Relaxed structures: Fm-3m CaO(100) on Fm-3m Rb2Se(111)

12 cells of CaO(100) on 5 of Rb2Se(111), with [001] along [1-21]; the film is strained by +2.1% and −1.7% in the plane and +0.2% along its normal. The learned potential PET-MAD placed the film on the substrate, for up to three pairs of terminations. DFT then relaxed up to 6 Å on each side of the interface, with the rest of the substrate held and the rest of the film rigid, and the same atoms of each slab alone.

The interface (96 Ca, 96 O, 40 Rb and 20 Se atoms), relaxed in r2SCAN+rVV10:
252
Lattice="0 9.789 0 -14.1292 -4.8945 0 0 0 50.4" pbc="T T F"
Rb -8.48 -1.625 7.491
Rb -11.306 3.27 7.491
Rb -5.654 3.27 7.491
Rb -0.003 3.27 7.491
Rb -2.828 8.164 7.491
Se -11.306 0.01 8.663
Se -5.654 0.01 8.663
Se -0.003 0.01 8.663
Se -8.48 4.905 8.663
Se -2.828 4.905 8.663
Rb -11.303 -3.257 9.87
Rb -8.477 1.638 9.87
Rb -2.825 1.638 9.87
Rb -5.651 6.532 9.87
Rb 0.001 6.532 9.87
Rb -11.303 0 12.165
Rb -5.652 0 12.165
Rb 0 0 12.165
Rb -8.477 4.895 12.165
Rb -2.826 4.895 12.165
Se -11.303 -3.263 13.319
Se -8.477 1.632 13.319
Se -2.826 1.631 13.319
Se -5.652 6.526 13.319
Se 0 6.526 13.319
Rb -8.477 -1.632 14.473
Rb -11.303 3.263 14.473
Rb -5.652 3.263 14.473
Rb 0 3.263 14.473
Rb -2.826 8.158 14.473
Rb -11.303 -3.263 16.78
Rb -8.477 1.632 16.78
Rb -2.826 1.631 16.78
Rb -5.652 6.526 16.78
Rb 0 6.526 16.78
Se -8.477 -1.632 17.933
Se -11.303 3.263 17.933
Se -5.652 3.263 17.933
Se 0 3.263 17.933
Se -2.826 8.158 17.933
Rb -11.303 0 19.087
Rb -5.652 0 19.087
Rb 0 0 19.087
Rb -8.477 4.895 19.087
Rb -2.826 4.895 19.087
Rb -5.657 3.247 21.339
Rb -14.125 -1.642 21.357
Rb -8.486 -1.619 21.41
Rb -11.309 3.257 21.375
Rb -2.825 8.178 21.416
Se -11.347 -0.004 22.525
Se -5.665 0.016 22.487
Se -14.094 4.897 22.504
Se -8.456 4.892 22.545
Se -2.839 4.896 22.546
Rb -11.314 -3.279 23.42
Rb -14.126 1.586 23.4
Rb -8.48 1.675 23.408
Rb -2.826 1.692 23.388
Rb -5.655 6.445 23.355
Ca -7.892 5.128 26.048
Ca -3.109 5.135 26.012
O -5.5 5.169 26.146
O -12.527 -2.234 26.218
Ca -12.487 0.217 26.156
O -7.862 2.647 26.189
O -3.126 2.643 26.18
O -12.58 2.67 26.236
Ca -5.496 2.663 26.205
Ca -0.752 2.679 26.231
Ca -12.617 5.104 26.221
O -10.255 5.162 26.234
O -0.735 5.165 26.192
Ca -10.166 -2.167 26.292
O -7.829 -2.206 26.258
Ca -7.806 0.203 26.304
Ca -3.154 0.202 26.326
O -10.144 0.261 26.315
O -0.823 0.257 26.349
Ca -10.233 2.694 26.254
Ca -5.484 7.649 26.312
O -3.142 7.588 26.262
Ca -0.805 7.635 26.305
O -5.479 0.254 26.382
O -7.849 5.124 28.548
Ca -5.49 5.128 28.527
O -3.132 5.124 28.545
Ca -12.55 -2.206 28.583
O -10.194 -2.205 28.593
Ca -7.839 -2.243 28.604
O -12.546 0.231 28.567
O -7.84 0.237 28.612
O -3.137 0.238 28.621
Ca -10.194 0.251 28.612
Ca -5.488 0.261 28.645
Ca -0.784 0.256 28.629
Ca -12.559 2.673 28.592
O -10.204 2.7 28.577
Ca -7.846 2.712 28.568
O -5.49 2.71 28.56
Ca -3.134 2.719 28.563
O -0.775 2.705 28.569
O -12.561 5.127 28.583
Ca -10.202 5.136 28.571
Ca -0.778 5.132 28.55
Ca -3.137 7.54 28.607
O -5.488 7.573 28.602
O -0.784 7.579 28.598
O -12.554 -2.207 30.977
Ca -10.199 -2.207 30.977
O -7.844 -2.207 30.977
Ca -12.554 0.24 30.977
O -10.199 0.24 30.977
Ca -7.844 0.24 30.977
O -5.489 0.24 30.977
Ca -3.134 0.24 30.977
O -0.779 0.24 30.977
O -12.554 2.688 30.977
Ca -10.199 2.688 30.977
O -7.844 2.688 30.977
Ca -5.489 2.688 30.977
O -3.134 2.688 30.977
Ca -0.779 2.688 30.977
Ca -12.554 5.135 30.977
O -10.199 5.135 30.977
Ca -7.844 5.135 30.977
O -5.489 5.135 30.977
Ca -3.134 5.135 30.977
O -0.779 5.135 30.977
Ca -5.489 7.582 30.977
O -3.134 7.582 30.977
Ca -0.779 7.582 30.977
Ca -12.554 -2.207 33.378
O -10.199 -2.207 33.378
Ca -7.844 -2.207 33.378
O -12.554 0.24 33.378
Ca -10.199 0.24 33.378
O -7.844 0.24 33.378
Ca -5.489 0.24 33.378
O -3.134 0.24 33.378
Ca -0.779 0.24 33.378
Ca -12.554 2.688 33.378
O -10.199 2.688 33.378
Ca -7.844 2.688 33.378
O -5.489 2.688 33.378
Ca -3.134 2.688 33.378
O -0.779 2.688 33.378
O -12.554 5.135 33.378
Ca -10.199 5.135 33.378
O -7.844 5.135 33.378
Ca -5.489 5.135 33.378
O -3.134 5.135 33.378
Ca -0.779 5.135 33.378
O -5.489 7.582 33.378
Ca -3.134 7.582 33.378
O -0.779 7.582 33.378
O -12.554 -2.207 35.779
Ca -10.199 -2.207 35.779
O -7.844 -2.207 35.779
Ca -12.554 0.24 35.779
O -10.199 0.24 35.779
Ca -7.844 0.24 35.779
O -5.489 0.24 35.779
Ca -3.134 0.24 35.779
O -0.779 0.24 35.779
O -12.554 2.688 35.779
Ca -10.199 2.688 35.779
O -7.844 2.688 35.779
Ca -5.489 2.688 35.779
O -3.134 2.688 35.779
Ca -0.779 2.688 35.779
Ca -12.554 5.135 35.779
O -10.199 5.135 35.779
Ca -7.844 5.135 35.779
O -5.489 5.135 35.779
Ca -3.134 5.135 35.779
O -0.779 5.135 35.779
Ca -5.489 7.582 35.779
O -3.134 7.582 35.779
Ca -0.779 7.582 35.779
Ca -12.554 -2.207 38.181
O -10.199 -2.207 38.181
Ca -7.844 -2.207 38.181
O -12.554 0.24 38.181
Ca -10.199 0.24 38.181
O -7.844 0.24 38.181
Ca -5.489 0.24 38.181
O -3.134 0.24 38.181
Ca -0.779 0.24 38.181
Ca -12.554 2.688 38.181
O -10.199 2.688 38.181
Ca -7.844 2.688 38.181
O -5.489 2.688 38.181
Ca -3.134 2.688 38.181
O -0.779 2.688 38.181
O -12.554 5.135 38.181
Ca -10.199 5.135 38.181
O -7.844 5.135 38.181
Ca -5.489 5.135 38.181
O -3.134 5.135 38.181
Ca -0.779 5.135 38.181
O -5.489 7.582 38.181
Ca -3.134 7.582 38.181
O -0.779 7.582 38.181
O -12.554 -2.208 40.561
Ca -10.199 -2.206 40.571
O -7.845 -2.208 40.561
Ca -12.554 0.241 40.571
O -10.199 0.239 40.561
Ca -7.844 0.241 40.571
O -5.49 0.239 40.561
Ca -3.134 0.241 40.571
O -0.78 0.239 40.561
O -12.554 2.686 40.561
Ca -10.199 2.688 40.571
O -7.845 2.686 40.561
Ca -5.489 2.688 40.571
O -3.135 2.686 40.561
Ca -0.779 2.688 40.571
Ca -12.554 5.136 40.571
O -10.199 5.134 40.561
Ca -7.844 5.136 40.571
O -5.49 5.134 40.561
Ca -3.134 5.136 40.571
O -0.78 5.134 40.561
Ca -5.489 7.583 40.571
O -3.135 7.581 40.561
Ca -0.779 7.583 40.571
Ca -12.553 -2.209 42.935
O -10.199 -2.211 42.904
Ca -7.843 -2.209 42.935
O -12.554 0.237 42.904
Ca -10.198 0.239 42.935
O -7.845 0.237 42.904
Ca -5.488 0.239 42.935
O -3.135 0.237 42.904
Ca -0.779 0.239 42.935
Ca -12.553 2.686 42.935
O -10.199 2.684 42.904
Ca -7.843 2.686 42.935
O -5.49 2.684 42.904
Ca -3.134 2.686 42.935
O -0.78 2.684 42.904
O -12.554 5.131 42.904
Ca -10.198 5.133 42.935
O -7.845 5.131 42.904
Ca -5.488 5.133 42.935
O -3.135 5.131 42.904
Ca -0.779 5.133 42.935
O -5.49 7.578 42.904
Ca -3.134 7.58 42.935
O -0.78 7.578 42.904

The strained slab of Fm-3m CaO(100) alone (96 Ca and 96 O atoms), relaxed in r2SCAN+rVV10:
192
Lattice="0 9.789 0 -14.1292 -4.8945 0 0 0 30.24" pbc="T T F"
O -12.555 -2.205 6.795
Ca -10.2 -2.205 6.774
O -7.845 -2.205 6.795
Ca -12.555 0.243 6.774
O -10.2 0.242 6.795
Ca -7.845 0.243 6.774
O -5.49 0.242 6.795
Ca -3.135 0.243 6.774
O -0.781 0.242 6.795
O -12.555 2.689 6.795
Ca -10.2 2.69 6.774
O -7.845 2.689 6.795
Ca -5.49 2.69 6.774
O -3.135 2.689 6.795
Ca -0.78 2.69 6.774
Ca -12.555 5.137 6.774
O -10.2 5.137 6.795
Ca -7.845 5.137 6.774
O -5.49 5.136 6.795
Ca -3.135 5.137 6.774
O -0.781 5.137 6.795
Ca -5.49 7.584 6.774
O -3.135 7.584 6.795
Ca -0.78 7.584 6.774
Ca -12.555 -2.204 9.132
O -10.2 -2.204 9.122
Ca -7.845 -2.204 9.132
O -12.555 0.243 9.122
Ca -10.2 0.243 9.132
O -7.845 0.243 9.122
Ca -5.49 0.243 9.132
O -3.135 0.243 9.122
Ca -0.78 0.243 9.132
Ca -12.555 2.69 9.132
O -10.2 2.69 9.122
Ca -7.845 2.69 9.132
O -5.49 2.69 9.122
Ca -3.135 2.69 9.132
O -0.781 2.69 9.122
O -12.555 5.137 9.122
Ca -10.2 5.137 9.132
O -7.845 5.137 9.122
Ca -5.49 5.137 9.132
O -3.135 5.137 9.122
Ca -0.78 5.137 9.132
O -5.49 7.585 9.122
Ca -3.135 7.585 9.132
O -0.781 7.585 9.122
O -12.555 -2.204 11.519
Ca -10.2 -2.204 11.519
O -7.845 -2.204 11.519
Ca -12.555 0.243 11.519
O -10.2 0.243 11.519
Ca -7.845 0.243 11.519
O -5.49 0.243 11.519
Ca -3.135 0.243 11.519
O -0.78 0.243 11.519
O -12.555 2.691 11.519
Ca -10.2 2.691 11.519
O -7.845 2.691 11.519
Ca -5.49 2.691 11.519
O -3.135 2.691 11.519
Ca -0.78 2.691 11.519
Ca -12.555 5.138 11.519
O -10.2 5.138 11.519
Ca -7.845 5.138 11.519
O -5.49 5.138 11.519
Ca -3.135 5.138 11.519
O -0.78 5.138 11.519
Ca -5.49 7.585 11.519
O -3.135 7.585 11.519
Ca -0.78 7.585 11.519
Ca -12.555 -2.204 13.92
O -10.2 -2.204 13.92
Ca -7.845 -2.204 13.92
O -12.555 0.243 13.92
Ca -10.2 0.243 13.92
O -7.845 0.243 13.92
Ca -5.49 0.243 13.92
O -3.135 0.243 13.92
Ca -0.78 0.243 13.92
Ca -12.555 2.691 13.92
O -10.2 2.691 13.92
Ca -7.845 2.691 13.92
O -5.49 2.691 13.92
Ca -3.135 2.691 13.92
O -0.78 2.691 13.92
O -12.555 5.138 13.92
Ca -10.2 5.138 13.92
O -7.845 5.138 13.92
Ca -5.49 5.138 13.92
O -3.135 5.138 13.92
Ca -0.78 5.138 13.92
O -5.49 7.585 13.92
Ca -3.135 7.585 13.92
O -0.78 7.585 13.92
O -12.555 -2.204 16.321
Ca -10.2 -2.204 16.321
O -7.845 -2.204 16.321
Ca -12.555 0.243 16.321
O -10.2 0.243 16.321
Ca -7.845 0.243 16.321
O -5.49 0.243 16.321
Ca -3.135 0.243 16.321
O -0.78 0.243 16.321
O -12.555 2.691 16.321
Ca -10.2 2.691 16.321
O -7.845 2.691 16.321
Ca -5.49 2.691 16.321
O -3.135 2.691 16.321
Ca -0.78 2.691 16.321
Ca -12.555 5.138 16.321
O -10.2 5.138 16.321
Ca -7.845 5.138 16.321
O -5.49 5.138 16.321
Ca -3.135 5.138 16.321
O -0.78 5.138 16.321
Ca -5.49 7.585 16.321
O -3.135 7.585 16.321
Ca -0.78 7.585 16.321
Ca -12.555 -2.204 18.722
O -10.2 -2.204 18.722
Ca -7.845 -2.204 18.722
O -12.555 0.243 18.722
Ca -10.2 0.243 18.722
O -7.845 0.243 18.722
Ca -5.49 0.243 18.722
O -3.135 0.243 18.722
Ca -0.78 0.243 18.722
Ca -12.555 2.691 18.722
O -10.2 2.691 18.722
Ca -7.845 2.691 18.722
O -5.49 2.691 18.722
Ca -3.135 2.691 18.722
O -0.78 2.691 18.722
O -12.555 5.138 18.722
Ca -10.2 5.138 18.722
O -7.845 5.138 18.722
Ca -5.49 5.138 18.722
O -3.135 5.138 18.722
Ca -0.78 5.138 18.722
O -5.49 7.585 18.722
Ca -3.135 7.585 18.722
O -0.78 7.585 18.722
O -12.555 -2.205 21.102
Ca -10.2 -2.203 21.112
O -7.846 -2.205 21.102
Ca -12.555 0.244 21.112
O -10.2 0.242 21.102
Ca -7.845 0.244 21.112
O -5.491 0.242 21.102
Ca -3.135 0.244 21.112
O -0.781 0.242 21.102
O -12.555 2.689 21.102
Ca -10.2 2.691 21.112
O -7.846 2.689 21.102
Ca -5.49 2.691 21.112
O -3.136 2.689 21.102
Ca -0.78 2.691 21.112
Ca -12.555 5.139 21.112
O -10.2 5.137 21.102
Ca -7.845 5.139 21.112
O -5.491 5.137 21.102
Ca -3.135 5.139 21.112
O -0.781 5.137 21.102
Ca -5.49 7.586 21.112
O -3.136 7.584 21.102
Ca -0.78 7.586 21.112
O -10.2 -2.208 23.445
O -12.555 0.24 23.445
O -7.846 0.24 23.445
O -3.136 0.24 23.445
O -10.2 2.687 23.445
O -5.491 2.687 23.445
O -0.781 2.687 23.445
O -12.555 5.134 23.445
O -7.846 5.134 23.445
O -3.136 5.134 23.445
O -5.491 7.581 23.445
O -0.781 7.581 23.445
Ca -12.554 -2.206 23.476
Ca -7.844 -2.206 23.476
Ca -10.199 0.242 23.476
Ca -5.489 0.242 23.476
Ca -0.78 0.242 23.476
Ca -12.554 2.689 23.476
Ca -7.844 2.689 23.476
Ca -3.135 2.689 23.476
Ca -10.199 5.136 23.476
Ca -5.489 5.136 23.476
Ca -0.78 5.136 23.476
Ca -3.135 7.583 23.476
